Relaxed structures from a DFT study of Hf(NEt2)4 adsorbed on Si(100)-(2×1), with one OH and one H on each dimer, and every OH on the same side of the row

They can include metastable forms and reference structures, such as a clean host or a free molecule. Learned potentials proposed many of the starting structures, and made any amorphous part.

A slab (C16H88HfN4O8Si112), relaxed in r2SCAN+rVV10 with the first 64 atoms held:
229
Lattice="15.3747 0 0 0 15.3747 0 0 0 35" pbc="T T F"
H 1.139 0 5.006
H 2.704 0 5.006
H 4.983 0 5.006
H 6.548 0 5.006
H 8.827 0 5.006
H 10.392 0 5.006
H 12.671 0 5.006
H 14.235 0 5.006
H 1.137 3.844 5
H 2.707 3.844 5
H 4.98 3.844 5
H 6.551 3.844 5
H 8.824 3.844 5
H 10.395 3.844 5
H 12.668 3.844 5
H 14.238 3.844 5
H 1.139 7.687 5.006
H 2.704 7.687 5.006
H 4.983 7.687 5.006
H 6.548 7.687 5.006
H 8.827 7.687 5.006
H 10.392 7.687 5.006
H 12.671 7.687 5.006
H 14.235 7.687 5.006
H 1.137 11.531 5
H 2.707 11.531 5
H 4.98 11.531 5
H 6.551 11.531 5
H 8.824 11.531 5
H 10.395 11.531 5
H 12.668 11.531 5
H 14.238 11.531 5
Si 0 0 5.928
Si 3.844 0 5.928
Si 7.687 0 5.928
Si 11.531 0 5.928
Si 0 3.844 5.928
Si 3.844 3.844 5.928
Si 7.687 3.844 5.928
Si 11.531 3.844 5.928
Si 0 7.687 5.928
Si 3.844 7.687 5.928
Si 7.687 7.687 5.928
Si 11.531 7.687 5.928
Si 0 11.531 5.928
Si 3.844 11.531 5.928
Si 7.687 11.531 5.928
Si 11.531 11.531 5.928
Si 0 1.922 7.287
Si 3.844 1.922 7.287
Si 7.687 1.922 7.287
Si 11.531 1.922 7.287
Si 0 5.766 7.287
Si 3.844 5.766 7.287
Si 7.687 5.766 7.287
Si 11.531 5.766 7.287
Si 0 9.609 7.287
Si 3.844 9.609 7.287
Si 7.687 9.609 7.287
Si 11.531 9.609 7.287
Si 0 13.453 7.287
Si 3.844 13.453 7.287
Si 7.687 13.453 7.287
Si 11.531 13.453 7.287
Si 1.921 1.954 8.642
Si 5.768 1.954 8.646
Si 9.607 1.953 8.645
Si 13.454 1.953 8.642
Si 1.92 5.736 8.643
Si 5.769 5.734 8.646
Si 9.605 5.734 8.646
Si 13.456 5.737 8.642
Si 1.922 9.637 8.645
Si 5.766 9.641 8.647
Si 9.61 9.646 8.644
Si 13.452 9.644 8.644
Si 1.916 13.417 8.64
Si 5.774 13.424 8.647
Si 9.601 13.428 8.649
Si 13.458 13.42 8.642
Si 5.785 0.002 9.928
Si 9.585 0.006 9.934
Si 1.924 7.685 9.927
Si 5.762 7.687 9.927
Si 9.61 7.692 9.919
Si 13.449 7.691 9.921
Si 1.904 15.37 9.911
Si 13.466 15.372 9.917
Si 1.919 3.845 10.077
Si 5.775 3.844 10.084
Si 9.598 3.841 10.083
Si 13.461 3.846 10.073
Si 1.92 11.527 10.079
Si 5.771 11.532 10.084
Si 9.608 11.535 10.084
Si 13.453 11.532 10.083
Si 7.69 7.685 11.238
Si 11.529 7.671 11.244
Si 15.371 7.681 11.238
Si 3.837 15.33 11.193
Si 11.532 15.333 11.204
Si -0.001 0.004 11.265
Si 7.681 0.028 11.304
Si 3.843 7.659 11.257
Si 0.002 3.832 11.484
Si 3.845 3.84 11.461
Si 7.686 3.821 11.506
Si 11.534 3.848 11.454
Si 0 11.53 11.481
Si 3.844 11.516 11.474
Si 7.691 11.539 11.49
Si 11.53 11.526 11.482
Si 3.84 1.787 12.629
Si 11.534 1.801 12.632
Si 7.697 5.861 12.711
Si 11.532 5.851 12.734
Si 15.37 5.859 12.716
Si 3.838 9.496 12.726
Si 7.683 9.508 12.728
Si 11.524 9.5 12.723
Si 15.368 9.506 12.725
Si 0.001 13.548 12.737
Si 3.84 13.538 12.71
Si 11.526 13.546 12.733
Si 0.007 1.83 12.774
Si 7.668 1.84 12.849
Si 3.845 5.837 12.754
Si 7.691 13.556 12.756
Si 1.972 1.212 13.937
Si 13.407 1.215 13.922
Si 1.908 6.471 13.937
Si 5.788 6.469 13.933
Si 9.608 6.47 13.941
Si 13.457 6.471 13.94
Si 1.91 8.893 13.949
Si 13.442 8.894 13.947
Si 1.931 14.166 13.933
Si 5.748 14.152 13.94
Si 13.45 14.168 13.941
Si 5.661 1.204 13.991
Si 9.677 1.239 13.957
Si 5.756 8.891 13.951
Si 9.6 8.894 13.95
Si 9.618 14.185 13.962
H 5.855 5.949 15.332
H 9.597 5.947 15.342
H 1.849 5.962 15.339
H 13.464 5.951 15.342
H 1.937 13.645 15.335
H 5.703 13.577 15.318
H 13.442 13.665 15.349
O 13.145 1.877 15.438
H 9.638 13.663 15.363
O 2.071 1.848 15.468
O 5.239 1.815 15.459
O 9.892 1.912 15.465
O 1.814 9.528 15.488
O 5.649 9.522 15.49
O 9.509 9.536 15.486
O 13.34 9.537 15.482
H 10.821 2.035 15.699
H 2.981 1.976 15.779
H 13.89 1.886 16.046
H 2.645 9.583 15.97
H 6.477 9.582 15.977
H 10.344 9.604 15.959
H 14.171 9.601 15.964
H 7.801 0.731 16.312
H 5.805 1.788 16.307
H 7.534 3.26 16.301
H 3.027 4.311 16.407
H 4.763 4.269 16.542
H 3.992 6.604 16.63
C 3.855 4.495 17.107
H 5.982 14.665 17.261
C 7.566 0.749 17.39
C 7.333 3.189 17.382
H 3.298 13.543 17.409
H 1.096 4.237 17.5
C 3.855 5.967 17.507
H 7.579 13.976 17.532
H 4.02 0.456 17.559
H 6.593 3.979 17.589
N 6.705 1.889 17.687
H 1.267 2.505 17.773
C 6.925 14.812 17.787
H 8.538 0.853 17.887
H 9.404 2.817 17.926
H 8.951 4.514 17.878
H 2.913 6.261 17.976
C 8.603 3.517 18.156
N 3.778 3.58 18.239
H 4.666 6.177 18.21
H 2.421 0.373 18.275
C 1.256 3.477 18.268
C 3.468 0.067 18.436
C 3.544 13.916 18.405
H 4.543 13.568 18.671
H 6.722 14.776 18.86
Hf 5.125 2.271 19.014
H 0.409 3.518 18.957
C 2.555 3.712 19.033
H 2.833 13.478 19.107
H 8.414 3.511 19.231
H 2.512 4.703 19.51
N 4.008 0.686 19.646
H 6.588 5.718 19.719
H 2.608 2.99 19.859
H 7.887 1.353 20.106
H 4.467 4.763 20.627
H 2.189 0.467 20.655
N 5.872 3.222 20.654
C 3.268 0.309 20.833
C 6.404 5.662 20.795
H 6.556 0.595 20.996
H 3.381 14.608 21.034
C 7.387 1.303 21.076
C 5.423 4.534 21.105
H 6.003 6.624 21.124
H 7.364 5.517 21.292
C 6.903 2.674 21.52
H 7.77 3.349 21.579
H 8.099 0.897 21.796
H 3.562 2.154 21.941
C 3.685 1.078 22.075
H 5.233 4.503 22.19
H 4.732 0.894 22.318
H 6.509 2.603 22.548
H 3.08 0.765 22.927

A slab (C16H88HfN4O8Si112), relaxed in r2SCAN+rVV10 with the first 64 atoms held:
229
Lattice="15.3747 0 0 0 15.3747 0 0 0 35" pbc="T T F"
H 1.139 0 5.006
H 2.704 0 5.006
H 4.983 0 5.006
H 6.548 0 5.006
H 8.827 0 5.006
H 10.392 0 5.006
H 12.671 0 5.006
H 14.235 0 5.006
H 1.137 3.844 5
H 2.707 3.844 5
H 4.98 3.844 5
H 6.551 3.844 5
H 8.824 3.844 5
H 10.395 3.844 5
H 12.668 3.844 5
H 14.238 3.844 5
H 1.139 7.687 5.006
H 2.704 7.687 5.006
H 4.983 7.687 5.006
H 6.548 7.687 5.006
H 8.827 7.687 5.006
H 10.392 7.687 5.006
H 12.671 7.687 5.006
H 14.235 7.687 5.006
H 1.137 11.531 5
H 2.707 11.531 5
H 4.98 11.531 5
H 6.551 11.531 5
H 8.824 11.531 5
H 10.395 11.531 5
H 12.668 11.531 5
H 14.238 11.531 5
Si 0 0 5.928
Si 3.844 0 5.928
Si 7.687 0 5.928
Si 11.531 0 5.928
Si 0 3.844 5.928
Si 3.844 3.844 5.928
Si 7.687 3.844 5.928
Si 11.531 3.844 5.928
Si 0 7.687 5.928
Si 3.844 7.687 5.928
Si 7.687 7.687 5.928
Si 11.531 7.687 5.928
Si 0 11.531 5.928
Si 3.844 11.531 5.928
Si 7.687 11.531 5.928
Si 11.531 11.531 5.928
Si 0 1.922 7.287
Si 3.844 1.922 7.287
Si 7.687 1.922 7.287
Si 11.531 1.922 7.287
Si 0 5.766 7.287
Si 3.844 5.766 7.287
Si 7.687 5.766 7.287
Si 11.531 5.766 7.287
Si 0 9.609 7.287
Si 3.844 9.609 7.287
Si 7.687 9.609 7.287
Si 11.531 9.609 7.287
Si 0 13.453 7.287
Si 3.844 13.453 7.287
Si 7.687 13.453 7.287
Si 11.531 13.453 7.287
Si 1.923 1.953 8.647
Si 9.606 1.953 8.647
Si 13.454 1.955 8.637
Si 1.922 5.73 8.647
Si 9.603 5.73 8.648
Si 13.456 5.735 8.639
Si 1.922 9.641 8.642
Si 5.768 9.641 8.643
Si 9.608 9.643 8.643
Si 13.451 9.639 8.636
Si 1.921 13.429 8.645
Si 9.6 13.43 8.648
Si 13.457 13.415 8.63
Si 5.767 1.958 8.651
Si 5.768 5.727 8.653
Si 5.772 13.438 8.652
Si 1.925 0.005 9.934
Si 5.777 0.017 9.947
Si 9.577 0.007 9.938
Si 1.922 7.688 9.92
Si 5.765 7.687 9.922
Si 9.608 7.689 9.919
Si 13.45 7.689 9.914
Si 13.469 15.367 9.896
Si 1.925 3.84 10.089
Si 5.768 3.838 10.105
Si 9.59 3.838 10.09
Si 13.466 3.846 10.072
Si 1.923 11.533 10.071
Si 5.775 11.535 10.07
Si 9.607 11.535 10.078
Si 13.448 11.527 10.063
Si 15.368 0.002 11.246
Si 3.842 7.672 11.243
Si 7.689 7.68 11.242
Si 11.531 7.67 11.237
Si 15.369 7.678 11.232
Si 11.539 15.323 11.182
Si 7.676 0.035 11.319
Si 3.85 15.37 11.253
Si 11.536 3.846 11.445
Si 0.004 3.825 11.488
Si 3.841 3.823 11.501
Si 7.682 3.809 11.53
Si 3.854 11.529 11.456
Si 7.689 11.542 11.48
Si 11.533 11.521 11.466
Si 15.365 11.527 11.452
Si 11.547 1.79 12.604
Si 11.539 5.85 12.723
Si 3.838 5.855 12.739
Si 7.694 5.858 12.727
Si 15.369 5.859 12.716
Si 3.842 9.517 12.705
Si 7.684 9.514 12.719
Si 11.527 9.502 12.714
Si 15.358 9.515 12.702
Si 3.861 13.532 12.715
Si 11.536 13.537 12.711
Si 15.367 13.536 12.701
Si 0.012 1.812 12.762
Si 3.838 1.8 12.757
Si 7.681 13.552 12.754
Si 7.65 1.83 12.893
Si 9.699 1.208 13.918
Si 13.411 1.201 13.902
Si 1.907 6.524 13.911
Si 5.771 6.495 13.92
Si 9.621 6.481 13.929
Si 13.457 6.475 13.938
Si 1.907 8.935 13.918
Si 5.755 8.913 13.938
Si 9.603 8.902 13.941
Si 13.444 8.899 13.94
Si 1.922 14.112 13.895
Si 9.626 14.159 13.934
Si 13.455 14.157 13.924
Si 1.931 1.151 13.998
Si 5.756 14.137 13.978
Si 5.668 1.189 14.132
H 5.795 5.994 15.326
H 9.651 5.972 15.335
H 13.46 5.956 15.341
H 1.859 6.082 15.333
H 1.913 13.527 15.267
H 9.659 13.642 15.337
H 13.447 13.649 15.331
O 9.98 1.844 15.438
O 13.135 1.853 15.425
H 5.758 13.543 15.351
O 5.657 9.539 15.482
O 9.511 9.537 15.48
O 13.35 9.545 15.474
O 1.811 9.564 15.459
O 1.868 1.581 15.563
H 10.922 1.926 15.647
O 5.445 1.668 15.666
H 7.071 3.819 15.701
H 3.243 4.471 15.654
H 10.351 9.627 15.943
H 14.187 9.633 15.94
H 2.649 9.659 15.923
H 6.497 9.655 15.937
H 13.878 1.848 16.036
H 2.545 2.14 16.101
H 8.765 3.684 16.15
H 4.808 4.098 16.284
H 7.425 1.794 16.443
H 0.544 3.186 16.434
H 3.676 15.275 16.456
C 7.752 3.748 16.556
C 3.763 4.279 16.605
H 7.79 5.862 16.805
H 1.034 4.824 16.851
H 9.135 0.237 16.981
H 4.293 6.339 16.978
N 7.433 2.45 17.222
N 3.253 3.055 17.242
C 0.831 3.834 17.262
H 4.127 13.792 17.283
H 1.671 14.067 17.304
C 7.61 4.98 17.421
C 3.705 14.796 17.442
C 3.747 5.532 17.472
Hf 5.075 2.051 17.674
H 2.733 5.889 17.656
H 6.608 5.064 17.845
C 8.649 0.439 17.934
H 9.425 2.452 17.94
H 15.359 3.934 17.946
H 7.676 15.318 17.941
H 1.815 0.284 18.042
C 2.029 3.272 18.028
C 2.281 14.675 17.973
C 8.483 1.933 18.141
H 8.336 4.997 18.235
N 4.594 0.188 18.326
H 4.219 5.334 18.436
H 1.75 2.307 18.458
H 9.25 -0.001 18.731
H 2.227 3.938 18.875
H 2.261 14.209 18.96
H 8.196 2.138 19.17
N 5.473 2.952 19.514
H 4.445 13.854 19.515
H 7.375 3.77 19.578
H 6.815 14.324 19.613
C 4.734 14.906 19.628
H 3.562 2.152 19.833
H 5.857 5.727 19.836
H 6.531 0.59 20.216
C 6.508 3.685 20.223
C 6.141 14.945 20.201
C 4.261 2.83 20.339
H 3.736 3.794 20.405
H 4.029 15.329 20.357
C 6.131 5.093 20.681
H 6.843 3.115 21.105
H 6.984 5.556 21.183
H 6.14 14.564 21.226
H 5.296 5.095 21.384
H 5.067 1.397 21.776
C 4.473 2.31 21.762
H 3.505 2.094 22.217
H 4.975 3.045 22.394

A slab (C16H88HfN4O8Si112), relaxed in r2SCAN+rVV10 with the first 64 atoms held:
229
Lattice="15.3747 0 0 0 15.3747 0 0 0 35" pbc="T T F"
H 1.139 0 5.006
H 2.704 0 5.006
H 4.983 0 5.006
H 6.548 0 5.006
H 8.827 0 5.006
H 10.392 0 5.006
H 12.671 0 5.006
H 14.235 0 5.006
H 1.137 3.844 5
H 2.707 3.844 5
H 4.98 3.844 5
H 6.551 3.844 5
H 8.824 3.844 5
H 10.395 3.844 5
H 12.668 3.844 5
H 14.238 3.844 5
H 1.139 7.687 5.006
H 2.704 7.687 5.006
H 4.983 7.687 5.006
H 6.548 7.687 5.006
H 8.827 7.687 5.006
H 10.392 7.687 5.006
H 12.671 7.687 5.006
H 14.235 7.687 5.006
H 1.137 11.531 5
H 2.707 11.531 5
H 4.98 11.531 5
H 6.551 11.531 5
H 8.824 11.531 5
H 10.395 11.531 5
H 12.668 11.531 5
H 14.238 11.531 5
Si 0 0 5.928
Si 3.844 0 5.928
Si 7.687 0 5.928
Si 11.531 0 5.928
Si 0 3.844 5.928
Si 3.844 3.844 5.928
Si 7.687 3.844 5.928
Si 11.531 3.844 5.928
Si 0 7.687 5.928
Si 3.844 7.687 5.928
Si 7.687 7.687 5.928
Si 11.531 7.687 5.928
Si 0 11.531 5.928
Si 3.844 11.531 5.928
Si 7.687 11.531 5.928
Si 11.531 11.531 5.928
Si 0 1.922 7.287
Si 3.844 1.922 7.287
Si 7.687 1.922 7.287
Si 11.531 1.922 7.287
Si 0 5.766 7.287
Si 3.844 5.766 7.287
Si 7.687 5.766 7.287
Si 11.531 5.766 7.287
Si 0 9.609 7.287
Si 3.844 9.609 7.287
Si 7.687 9.609 7.287
Si 11.531 9.609 7.287
Si 0 13.453 7.287
Si 3.844 13.453 7.287
Si 7.687 13.453 7.287
Si 11.531 13.453 7.287
Si 1.921 1.953 8.643
Si 5.768 1.954 8.649
Si 9.606 1.955 8.647
Si 13.454 1.955 8.641
Si 1.919 5.735 8.643
Si 5.771 5.732 8.648
Si 9.603 5.733 8.648
Si 13.456 5.738 8.641
Si 1.921 9.641 8.643
Si 5.766 9.643 8.646
Si 9.608 9.643 8.644
Si 13.454 9.641 8.642
Si 1.916 13.42 8.64
Si 5.774 13.429 8.648
Si 9.6 13.429 8.648
Si 13.459 13.418 8.638
Si 5.786 0.005 9.935
Si 9.582 0.007 9.935
Si 1.919 7.688 9.921
Si 5.767 7.688 9.924
Si 9.606 7.69 9.923
Si 13.454 7.69 9.922
Si 1.91 15.372 9.916
Si 13.466 15.371 9.909
Si 1.919 3.844 10.078
Si 5.78 3.842 10.091
Si 9.593 3.841 10.09
Si 13.459 3.848 10.074
Si 1.92 11.531 10.077
Si 5.769 11.535 10.081
Si 9.606 11.534 10.08
Si 13.457 11.53 10.077
Si -0.001 7.68 11.246
Si 3.841 7.667 11.238
Si 7.687 7.684 11.25
Si 11.53 7.67 11.238
Si 3.842 15.336 11.209
Si 11.534 15.333 11.195
Si 7.682 0.033 11.313
Si 15.371 0.002 11.257
Si 0 3.838 11.484
Si 3.846 3.837 11.462
Si 7.686 3.817 11.527
Si 11.532 3.847 11.455
Si 0.001 11.53 11.48
Si 3.842 11.526 11.471
Si 7.688 11.538 11.486
Si 11.534 11.524 11.468
Si 11.53 1.796 12.628
Si 3.844 1.792 12.65
Si 3.842 5.848 12.728
Si 0.001 5.859 12.731
Si 7.692 5.863 12.734
Si 11.534 5.853 12.729
Si 3.835 9.502 12.706
Si 7.68 9.515 12.734
Si 11.526 9.503 12.71
Si 15.369 9.508 12.731
Si 0.002 13.549 12.732
Si 3.841 13.539 12.725
Si 11.532 13.54 12.714
Si 15.367 1.829 12.759
Si 7.689 13.552 12.752
Si 7.668 1.832 12.877
Si 1.948 1.223 13.926
Si 13.401 1.206 13.915
Si 1.924 6.478 13.939
Si 5.763 6.484 13.929
Si 9.617 6.487 13.939
Si 13.454 6.474 13.942
Si 1.92 8.899 13.945
Si 5.743 8.901 13.943
Si 9.606 8.907 13.946
Si 13.436 8.897 13.945
Si 1.924 14.17 13.939
Si 9.627 14.16 13.946
Si 13.449 14.162 13.931
Si 5.658 1.191 14.027
Si 9.689 1.212 13.965
Si 5.755 14.144 13.955
H 1.917 5.973 15.346
H 5.751 5.982 15.332
H 9.637 5.987 15.348
H 13.451 5.959 15.346
H 1.919 13.643 15.338
H 5.736 13.582 15.341
H 9.663 13.617 15.337
H 13.436 13.658 15.34
O 2.017 1.896 15.448
O 13.134 1.859 15.437
H 7.928 4.192 15.376
O 5.251 1.767 15.509
O 9.937 1.838 15.486
O 1.858 9.538 15.484
O 5.606 9.531 15.482
O 9.536 9.545 15.484
O 13.316 9.542 15.479
H 10.871 1.925 15.717
H 2.931 1.99 15.75
H 2.71 9.637 15.922
H 10.381 9.618 15.939
H 6.415 9.541 16.005
H 14.137 9.599 15.976
H 13.871 1.838 16.055
H 7.608 2.687 16.22
C 7.601 3.772 16.329
H 7.902 0.334 16.358
H 5.576 1.421 16.429
H 3.702 0.015 16.525
H 6.571 4.116 16.484
H 3.88 5.099 16.676
H 3.843 3.375 16.89
H 9.533 3.841 17.222
H 1.59 4.28 17.227
C 8.01 0.122 17.425
C 3.738 4.317 17.437
C 8.521 4.194 17.458
H 8.579 5.295 17.508
H 4.629 7.028 17.467
H 6.19 14.395 17.514
H 8.664 14.628 17.522
C 3.655 15.102 17.576
H 6.318 6.555 17.671
H 4.054 14.091 17.663
H 8.509 0.985 17.875
H 2.605 15.073 17.872
N 5.791 1.032 18
C 2.332 4.419 18.015
C 6.658 15.228 18.05
C 5.397 6.796 18.207
N 4.8 4.359 18.429
C 4.424 0.711 18.458
H 3.847 1.65 18.509
H 2.155 5.394 18.474
N 8.069 3.655 18.735
H 10.752 2.98 18.838
H 2.175 3.652 18.777
H 5.566 7.697 18.802
Hf 6.161 2.932 18.895
C 4.988 5.636 19.11
H 6.775 14.888 19.093
H 4.446 0.319 19.486
H 9.396 4.933 19.74
H 4.082 5.91 19.672
C 10.217 2.938 19.789
C 9.027 3.896 19.805
H 9.88 1.91 19.937
H 5.77 5.498 19.872
H 7.495 1.241 20.529
H 10.925 3.185 20.583
H 8.516 3.814 20.768
N 5.975 2.617 20.876
H 4.443 3.922 21.331
C 6.912 1.622 21.384
H 5.524 15.331 21.466
C 5.125 3.257 21.866
H 7.658 2.083 22.048
C 6.268 0.44 22.101
H 4.489 2.514 22.369
H 6.527 4.805 22.441
H 7.027 15.075 22.366
C 5.891 4.055 22.917
H 5.775 0.752 23.023
H 6.527 3.414 23.53
H 5.198 4.567 23.587

A slab (C16H88HfN4O8Si112), relaxed in r2SCAN+rVV10 with the first 64 atoms held:
229
Lattice="15.3747 0 0 0 15.3747 0 0 0 35" pbc="T T F"
H 1.139 0 5.006
H 2.704 0 5.006
H 4.983 0 5.006
H 6.548 0 5.006
H 8.827 0 5.006
H 10.392 0 5.006
H 12.671 0 5.006
H 14.235 0 5.006
H 1.137 3.844 5
H 2.707 3.844 5
H 4.98 3.844 5
H 6.551 3.844 5
H 8.824 3.844 5
H 10.395 3.844 5
H 12.668 3.844 5
H 14.238 3.844 5
H 1.139 7.687 5.006
H 2.704 7.687 5.006
H 4.983 7.687 5.006
H 6.548 7.687 5.006
H 8.827 7.687 5.006
H 10.392 7.687 5.006
H 12.671 7.687 5.006
H 14.235 7.687 5.006
H 1.137 11.531 5
H 2.707 11.531 5
H 4.98 11.531 5
H 6.551 11.531 5
H 8.824 11.531 5
H 10.395 11.531 5
H 12.668 11.531 5
H 14.238 11.531 5
Si 0 0 5.928
Si 3.844 0 5.928
Si 7.687 0 5.928
Si 11.531 0 5.928
Si 0 3.844 5.928
Si 3.844 3.844 5.928
Si 7.687 3.844 5.928
Si 11.531 3.844 5.928
Si 0 7.687 5.928
Si 3.844 7.687 5.928
Si 7.687 7.687 5.928
Si 11.531 7.687 5.928
Si 0 11.531 5.928
Si 3.844 11.531 5.928
Si 7.687 11.531 5.928
Si 11.531 11.531 5.928
Si 0 1.922 7.287
Si 3.844 1.922 7.287
Si 7.687 1.922 7.287
Si 11.531 1.922 7.287
Si 0 5.766 7.287
Si 3.844 5.766 7.287
Si 7.687 5.766 7.287
Si 11.531 5.766 7.287
Si 0 9.609 7.287
Si 3.844 9.609 7.287
Si 7.687 9.609 7.287
Si 11.531 9.609 7.287
Si 0 13.453 7.287
Si 3.844 13.453 7.287
Si 7.687 13.453 7.287
Si 11.531 13.453 7.287
Si 1.92 1.954 8.643
Si 5.768 1.955 8.646
Si 9.606 1.953 8.646
Si 13.455 1.953 8.641
Si 1.92 5.734 8.644
Si 5.769 5.733 8.648
Si 9.604 5.733 8.647
Si 13.456 5.736 8.641
Si 1.921 9.64 8.643
Si 5.768 9.639 8.646
Si 9.607 9.642 8.646
Si 13.453 9.643 8.641
Si 1.917 13.422 8.643
Si 5.773 13.425 8.647
Si 9.601 13.426 8.648
Si 13.459 13.419 8.64
Si 1.909 0.001 9.92
Si 5.784 0.004 9.928
Si 9.585 0.004 9.932
Si 1.921 7.688 9.923
Si 5.767 7.686 9.927
Si 9.605 7.688 9.924
Si 13.454 7.691 9.917
Si 13.47 15.372 9.914
Si 1.92 3.842 10.081
Si 5.775 3.842 10.089
Si 9.595 3.84 10.086
Si 13.465 3.844 10.073
Si 1.92 11.529 10.077
Si 5.772 11.531 10.08
Si 9.606 11.532 10.083
Si 13.453 11.53 10.078
Si 3.842 7.667 11.244
Si 11.533 7.673 11.235
Si 15.372 7.678 11.239
Si 3.844 15.344 11.207
Si 11.535 15.332 11.197
Si 0 0.004 11.269
Si 7.681 0.024 11.3
Si 7.687 7.674 11.253
Si 11.536 3.844 11.447
Si 0.003 3.832 11.491
Si 3.845 3.836 11.468
Si 7.684 3.819 11.516
Si 3.846 11.519 11.466
Si 7.689 11.534 11.49
Si 11.531 11.523 11.475
Si 15.372 11.529 11.476
Si 11.536 1.797 12.627
Si 3.849 1.792 12.664
Si 3.841 5.847 12.735
Si 0 5.859 12.725
Si 7.69 5.852 12.742
Si 11.54 5.851 12.715
Si 3.839 9.501 12.717
Si 7.683 9.505 12.734
Si 11.525 9.499 12.718
Si 15.366 9.507 12.721
Si 3.841 13.537 12.704
Si 11.528 13.543 12.719
Si 15.373 13.543 12.736
Si 0.005 1.827 12.782
Si 7.668 1.83 12.847
Si 7.685 13.554 12.753
Si 1.966 1.192 13.943
Si 9.68 1.232 13.948
Si 13.4 1.208 13.924
Si 1.918 6.484 13.936
Si 5.762 6.472 13.943
Si 9.628 6.465 13.933
Si 13.454 6.471 13.937
Si 1.912 8.903 13.94
Si 13.441 8.894 13.944
Si 1.929 14.149 13.931
Si 5.742 14.147 13.944
Si 9.621 14.175 13.946
Si 13.446 14.162 13.937
Si 5.68 1.204 14.028
Si 5.752 8.895 13.951
Si 9.605 8.889 13.951
H 9.678 5.936 15.328
H 1.896 5.989 15.343
H 5.742 5.96 15.346
H 13.447 5.951 15.339
H 5.695 13.547 15.313
H 1.948 13.63 15.333
H 9.65 13.621 15.333
H 13.432 13.655 15.344
O 13.119 1.861 15.441
O 2.072 1.79 15.491
O 5.336 1.825 15.514
O 9.884 1.915 15.453
O 1.821 9.544 15.476
O 5.643 9.533 15.488
O 9.521 9.524 15.49
O 13.336 9.537 15.479
H 10.81 2.028 15.708
H 2.988 1.934 15.767
H 2.658 9.615 15.946
H 6.47 9.585 15.977
H 10.36 9.596 15.957
H 14.166 9.603 15.962
H 13.846 1.837 16.07
H 7.915 0.96 16.291
H 5.787 1.522 16.373
H 4.271 4.271 16.373
H 7.233 14.731 16.547
H 2.533 4.019 16.597
H 8.702 3.963 16.64
H 7.66 6.246 16.68
H 7.008 3.924 17.043
C 7.582 0.259 17.064
C 3.458 4.297 17.103
H 4.9 14.934 17.205
H 9.572 14.83 17.312
C 7.992 4.244 17.428
H 10.751 4.173 17.494
H 3.345 5.324 17.454
C 7.965 5.758 17.608
N 6.452 0.867 17.786
H 3.839 2.325 17.858
H 8.95 6.149 17.871
C 8.795 15.296 17.922
H 10.777 2.495 18.046
C 5.385 15.29 18.128
H 9.215 0.838 18.342
C 3.742 3.341 18.257
C 10.759 3.534 18.38
H 7.261 6.044 18.392
H 6.522 13.462 18.432
H 4.604 0.464 18.672
N 8.27 3.493 18.661
H 8.54 14.619 18.739
H 2.868 3.323 18.932
H 11.682 3.739 18.927
N 4.938 3.66 19.023
H 4.947 5.782 18.982
C 5.808 14.09 18.966
Hf 6.588 2.464 19.134
H 4.937 13.473 19.199
C 9.55 3.792 19.277
H 9.583 4.837 19.622
C 4.836 4.949 19.692
H 6.262 14.419 19.903
H 3.822 5.049 20.114
H 9.642 3.179 20.178
H 8.58 1.25 20.424
H 6.876 5.016 20.449
C 5.849 5.118 20.816
H 3.98 0.829 20.883
N 6.614 1.656 21.001
H 4.023 2.563 21.199
C 7.942 1.149 21.316
H 5.761 6.111 21.261
H 7.9 0.065 21.521
C 4.219 1.583 21.636
H 5.697 4.375 21.601
C 5.666 1.461 22.082
H 8.653 2.933 22.317
H 5.823 0.46 22.517
H 3.547 1.44 22.484
C 8.626 1.854 22.484
H 9.65 1.495 22.608
H 5.847 2.174 22.901
H 8.094 1.672 23.419
